Hexagonal Co2Br3I from first principles

Co2Br3I was built from Mg2Br3I (P-6m2; itself a randomly generated crystal) by replacing Mg by Cd, then replacing Cd by Co.

How was it computed?
LDA: plane-wave DFT (Quantum ESPRESSO), gave the structure
SevenNet-0: machine-learned potential, relaxed for itself

Computing times, on virtual CPUs of a shared server
Method | k-points | One run
LDA (Quantum ESPRESSO) | 10×10×4 | 1.8 min on 6 CPUs
SevenNet-0 | n/a | under 1 s on 1 CPU
One run is the wall time to compute the 6-atom cell from scratch, at fixed geometry with those k-points, plus any analysis of its bands, orbitals and charges, which differs between methods.

A machine-learned potential finds that this structure, once disturbed, distorts and gains at least 109 meV per atom. The density of states is a broadened average over interpolated bands, and can be 20% or more from the value at the Fermi level itself. LDA often misses the gap of magnetic compounds like this one. The formation energy's elemental references include the Br2 molecule and the I2 molecule. The spins were started parallel, and another order may lie lower.

Where are the atoms?
The crystal is hexagonal (P-6m2). Its primitive cell in POSCAR format:
Co2Br3I
1.0
4.0265 0 0
-2.0133 3.4871 0
0 0 9.9201
Co Br I
2 3 1
Direct
0.6667 0.3333 0.2408
0.6667 0.3333 0.7592
0.3333 0.6667 0.2396
0.3333 0.6667 0.7604
0.6667 0.3333 0
0.6667 0.3333 0.5

What is known of its stability?
At 0 K, SevenNet-0 finds it unstable, with imaginary vibration at the zone centre (down to 33i cm⁻¹).

What does the calculation predict?
Property | LDA | SevenNet-0
Formation energy (eV/atom) | −0.219 | −0.131
Spin moment per atom (μB) | 0.45 | n/a
Volume per atom (Å³) | 23.21 | 28.29
Bulk modulus (GPa) | n/a | 31
Density of states at E_F (states/eV per atom) | 1.66 | n/a

It has no band gap in LDA, and the states at the Fermi level are mainly Co d. Local-orbital LDA in the program CP2K has no result, as it didn't converge within the allowed steps.